Relaxed structures from a DFT study of Mo at the (11-23)[1-100] symmetric tilt grain boundary in hcp Ru

They can include metastable forms and reference structures, such as a clean host or a free molecule. Learned potentials proposed many of the starting structures, and made any amorphous part.

A bicrystal and its third vector (MoRu155), relaxed in r2SCAN:
156
Lattice="7.0255 -5.8839 0.004 7.0255 5.8839 0.0036 0.0142 -0.001 26.0525" pbc="T T T"
Ru 9.367 -3.166 0.004
Ru 1.206 0.243 0.577
Ru 5.891 0.244 0.579
Ru 10.573 0.244 0.579
Ru 6.914 -2.147 1.213
Ru 4.571 3.736 1.21
Ru 9.255 3.736 1.21
Ru 6.074 -4.636 1.686
Ru 3.734 1.25 1.688
Ru 8.415 1.249 1.689
Ru 4.516 -1.294 2.028
Ru 9.201 -1.296 2.036
Ru 6.859 4.59 2.03
Ru 8.397 -3.759 2.565
Ru 6.055 2.126 2.559
Ru 10.739 2.125 2.56
Ru 2.164 -0.333 3.077
Ru 6.847 -0.334 3.088
Ru 11.532 -0.333 3.087
Ru 6.061 -2.786 3.601
Ru 3.719 3.097 3.599
Ru 8.403 3.098 3.598
Ru 6.858 -5.277 4.084
Ru 4.516 0.606 4.08
Ru 9.199 0.607 4.08
Ru 3.722 -1.875 4.54
Ru 8.406 -1.876 4.548
Ru 6.065 4.008 4.544
Ru 2.162 1.542 5.034
Ru 6.846 1.539 5.033
Ru 11.528 1.542 5.034
Ru 1.385 -0.928 5.528
Ru 6.069 -0.927 5.534
Ru 10.752 -0.928 5.535
Ru 6.854 -3.405 6.022
Ru 4.51 2.482 6.021
Ru 9.195 2.479 6.02
Ru 3.722 0.001 6.51
Ru 8.404 0.001 6.511
Ru 13.088 0 6.508
Ru 4.511 -2.48 6.996
Ru 9.194 -2.48 7.008
Ru 6.853 3.404 7.005
Ru 1.385 0.927 7.49
Ru 6.07 0.927 7.491
Ru 10.752 0.927 7.491
Ru 2.162 -1.542 7.981
Ru 6.848 -1.541 7.992
Ru 11.528 -1.545 7.988
Ru 6.062 -4.006 8.464
Ru 3.724 1.872 8.48
Ru 8.406 1.872 8.48
Ru 4.513 -0.604 8.939
Ru 9.195 -0.61 8.943
Ru 6.858 5.275 8.94
Ru 3.72 -3.092 9.415
Ru 8.401 -3.099 9.432
Ru 6.063 2.789 9.421
Ru 2.165 0.331 9.941
Ru 6.843 0.33 9.945
Ru 11.535 0.334 9.94
Ru 6.051 -2.133 10.473
Ru 10.739 -2.124 10.467
Ru 8.401 3.757 10.462
Ru 6.855 -4.606 10.967
Ru 4.518 1.295 10.971
Ru 9.2 1.291 10.991
Ru 3.734 -1.25 11.336
Ru 8.405 -1.251 11.348
Ru 6.073 4.635 11.335
Ru 4.556 -3.742 11.805
Ru 9.255 -3.731 11.822
Ru 6.92 2.158 11.814
Ru 1.214 -0.243 12.445
Ru 5.906 -0.226 12.445
Ru 10.584 -0.25 12.445
Mo 7.038 -2.771 13.03
Ru 4.699 3.155 13.027
Ru 9.376 3.156 13.025
Ru 3.492 -0.254 13.611
Ru 8.17 -0.232 13.618
Ru 12.862 -0.249 13.612
Ru 4.821 -3.737 14.231
Ru 9.521 -3.747 14.249
Ru 7.157 2.152 14.239
Ru 5.67 -1.256 14.713
Ru 10.342 -1.255 14.718
Ru 8.002 4.63 14.718
Ru 7.221 -4.611 15.094
Ru 4.876 1.287 15.063
Ru 9.558 1.29 15.082
Ru 3.337 -2.129 15.586
Ru 8.025 -2.138 15.588
Ru 5.675 3.752 15.591
Ru 2.541 0.329 16.114
Ru 7.233 0.325 16.109
Ru 11.911 0.326 16.113
Ru 5.675 -3.104 16.622
Ru 10.356 -3.097 16.639
Ru 8.013 2.784 16.632
Ru 4.881 -0.615 17.11
Ru 9.563 -0.609 17.115
Ru 7.218 5.269 17.113
Ru 8.014 -4.011 17.589
Ru 5.67 1.867 17.573
Ru 10.352 1.867 17.573
Ru 2.548 -1.55 18.065
Ru 7.228 -1.546 18.069
Ru 11.914 -1.547 18.073
Ru 3.325 0.921 18.562
Ru 8.006 0.922 18.563
Ru 12.691 0.921 18.563
Ru 4.882 -2.485 19.046
Ru 7.223 3.399 19.049
Ru 9.565 -2.485 19.058
Ru 0.988 -0.005 19.545
Ru 5.673 -0.005 19.542
Ru 10.355 -0.004 19.544
Ru 7.223 -3.41 20.04
Ru 4.881 2.474 20.033
Ru 9.566 2.477 20.032
Ru 3.324 -0.933 20.519
Ru 8.007 -0.932 20.527
Ru 12.691 -0.933 20.526
Ru 2.548 1.537 21.019
Ru 7.23 1.534 21.02
Ru 11.914 1.536 21.019
Ru 5.671 -1.881 21.514
Ru 10.355 -1.88 21.514
Ru 8.012 4.002 21.509
Ru 7.219 -5.282 21.977
Ru 4.878 0.602 21.973
Ru 9.56 0.601 21.974
Ru 8.016 -2.791 22.46
Ru 5.674 3.093 22.455
Ru 10.357 3.092 22.455
Ru 2.545 -0.338 22.968
Ru 7.229 -0.339 22.974
Ru 11.913 -0.338 22.977
Ru 5.68 -3.764 23.489
Ru 3.338 2.12 23.494
Ru 8.022 2.121 23.494
Ru 4.875 -1.3 24.018
Ru 9.56 -1.299 24.026
Ru 7.218 4.586 24.023
Ru 8.003 -4.64 24.367
Ru 5.662 1.244 24.364
Ru 10.343 1.245 24.365
Ru 7.162 -2.152 24.848
Ru 4.821 3.731 24.843
Ru 9.505 3.731 24.843
Ru 3.503 0.239 25.476
Ru 8.186 0.239 25.475
Ru 12.871 0.239 25.478
Ru 4.696 -3.167 26.049
Ru 7.038 2.718 26.053
